Relaxed point defects in K2Sn2O3 (C2/m)

Each is one defect in a periodic cell, named by the atoms that it adds and removes. Nearby atoms may have rearranged, and its site needn't be the most stable one. Unless it was free, the lattice is the bulk crystal's, which may come from another functional.

One Sn vacancy (K16O24Sn15, charge -1, atomic moments summing to 0.7 μB), loosely relaxed in r2SCAN+rVV10:
55
Lattice="-11.5636 0 0.0395 -5.7613 -8.3117 -5.9225 5.7613 -8.3117 5.9225" pbc="T T T"
O -7.387 -8.313 -4.492
K -4.461 -8.325 -4.474
Sn -7.161 -6.274 -4.459
Sn -7.178 -10.358 -4.445
K -10.205 -8.162 -4.042
O -11.816 -6.207 -3.082
O -5.766 -10.4 -2.96
O -11.593 -10.471 -2.926
O -5.786 -6.205 -2.94
K -12.982 -12.472 -1.488
Sn -4.346 -10.411 -1.463
K -7.161 -8.286 -1.529
Sn -4.35 -6.198 -1.466
K -12.81 -4.283 -1.542
Sn -4.345 -2.102 -1.457
Sn -4.329 -14.52 -1.424
K -7.03 -12.461 -1.441
O -4.148 -12.456 -1.379
Sn -10.18 -10.574 -1.424
O -9.7 -8.677 -1.373
K -7.052 -4.154 -1.418
O -4.122 -4.158 -1.408
K -12.448 -8.049 -1.335
O -5.778 -14.686 -0.021
O -11.555 -14.454 0.03
O -0.03 -10.592 0.043
O -5.775 -10.219 0.002
O -5.768 -6.319 0.017
O 0.001 -2.148 0
O -5.762 -1.992 0.026
O -0.296 -5.945 0.177
K -10.314 -8.147 1.209
O -7.499 -12.382 1.292
Sn -7.311 -14.472 1.352
O -7.454 -4.164 1.397
K -4.484 -4.141 1.447
K -4.577 -12.56 1.53
Sn -7.196 -10.38 1.479
Sn -1.432 -10.383 1.508
O -1.659 -8.354 1.492
K -4.393 -8.322 1.544
Sn -7.18 -6.199 1.504
K 1.317 -4.236 1.466
Sn -7.188 -2.113 1.498
K 1.37 -12.452 1.565
Sn -1.5 -6.291 1.669
O -5.766 -10.41 2.968
O -0.017 -10.425 3.003
O 0.05 -6.283 3.024
O -5.774 -6.207 2.993
K -1.357 -8.339 4.426
Sn -4.395 -10.349 4.48
K -7.091 -8.318 4.509
O -4.169 -8.31 4.511
Sn -4.363 -6.259 4.484

O in place of one Sn atom (K16O25Sn15, charge +2), loosely relaxed in r2SCAN+rVV10:
56
Lattice="-11.5636 0 0.0395 -5.7613 -8.3117 -5.9225 5.7613 -8.3117 5.9225" pbc="T T T"
O -7.194 -8.265 -4.537
Sn -7.072 -10.312 -4.396
K -4.375 -8.344 -4.427
K -10.061 -8.374 -4.157
O -5.826 -6.021 -2.969
O -11.673 -10.455 -2.938
O -5.637 -10.355 -2.936
O -14.273 -6.496 -2.764
Sn -4.276 -5.861 -1.759
O -9.249 -9.082 -1.666
K -13.099 -12.581 -1.624
K -6.93 -8.168 -1.573
O -9.839 -7.751 -1.568
K -7.049 -12.255 -1.452
Sn -10.348 -10.805 -1.469
K -12.753 -4.216 -1.515
K -7.193 -4.079 -1.534
O -3.889 -3.951 -1.467
Sn -4.305 -10.432 -1.371
K -12.583 -8.068 -1.316
O -4.227 -12.501 -1.247
Sn -4.458 -14.535 -1.129
O -11.498 -14.24 -0.042
O 0.008 -10.297 0.024
O -5.786 -10.238 0.044
O -5.131 -6.385 -0.049
O -5.69 -1.963 0.019
O -11.505 -2.218 0.068
O -0.449 -5.903 0.295
O -5.743 -14.709 0.522
Sn -7.695 -14.374 1.114
K -10.221 -8.059 1.075
O -7.308 -4.24 1.222
Sn -6.871 -6.228 1.269
K -4.334 -4.049 1.339
Sn -1.381 -14.543 1.351
Sn -7.179 -2.172 1.403
O -7.434 -12.415 1.454
K 1.337 -12.238 1.503
Sn -7.204 -10.346 1.518
Sn -1.435 -10.328 1.474
K 1.365 -4.28 1.513
K -4.542 -12.435 1.565
K -4.353 -8.406 1.584
O -1.707 -8.312 1.578
Sn -1.514 -6.313 1.872
O -5.71 -6.178 2.931
O -0.075 -10.462 3.004
O -5.793 -10.38 3.013
O -0.05 -6.32 3.293
Sn 1.407 -10.234 4.392
Sn -4.329 -6.228 4.429
Sn -4.393 -10.297 4.499
K -1.426 -8.422 4.48
K -7.08 -8.282 4.491
O -4.172 -8.254 4.562

O in place of one Sn atom (K16O25Sn15, charge +1, atomic moments summing to 0.8 μB), loosely relaxed in r2SCAN+rVV10:
56
Lattice="-11.5636 0 0.0395 -5.7613 -8.3117 -5.9225 5.7613 -8.3117 5.9225" pbc="T T T"
O -7.211 -8.255 -4.532
Sn -7.101 -10.306 -4.412
K -4.398 -8.331 -4.439
K -10.065 -8.356 -4.176
O -5.815 -6.032 -2.952
O -11.679 -10.424 -2.921
O -5.675 -10.353 -2.941
O -2.714 -6.507 -2.744
O -9.261 -9.048 -1.679
Sn -4.284 -5.888 -1.708
K -13.08 -12.56 -1.596
K -6.945 -8.163 -1.562
O -9.842 -7.709 -1.587
K -7.051 -12.292 -1.46
Sn -10.315 -10.796 -1.474
K -12.758 -4.235 -1.5
K -7.173 -4.091 -1.509
Sn -4.327 -10.401 -1.392
O -3.915 -3.969 -1.433
O -4.219 -12.462 -1.287
K -12.565 -8.086 -1.321
Sn -4.428 -14.514 -1.2
O -11.521 -14.278 -0.021
O -5.791 -10.23 0.046
O -5.21 -6.379 -0.021
O -5.694 -1.953 0.026
O -11.531 -10.313 0.066
O -11.515 -2.209 0.067
O -0.307 -5.94 0.247
O -5.686 -14.673 0.473
Sn -7.638 -14.424 1.138
K -10.221 -8.056 1.072
Sn -6.915 -6.227 1.308
O -7.305 -4.225 1.263
Sn -1.395 -14.532 1.379
O -7.426 -12.441 1.433
K -4.353 -4.058 1.365
Sn -7.184 -2.151 1.417
K -4.526 -12.419 1.53
K 1.347 -12.281 1.507
Sn -7.216 -10.366 1.516
Sn -1.424 -10.329 1.464
K 1.373 -4.253 1.524
K -4.342 -8.389 1.602
O -1.673 -8.312 1.565
Sn -1.493 -6.28 1.766
O -0.08 -10.479 3.012
O -5.803 -10.399 3.006
O -5.746 -6.195 2.96
O -0.077 -6.292 3.268
Sn 1.406 -10.249 4.395
K -1.428 -8.401 4.439
Sn -4.395 -10.327 4.495
K -7.073 -8.283 4.5
Sn -4.33 -6.245 4.451
O -4.207 -8.288 4.563
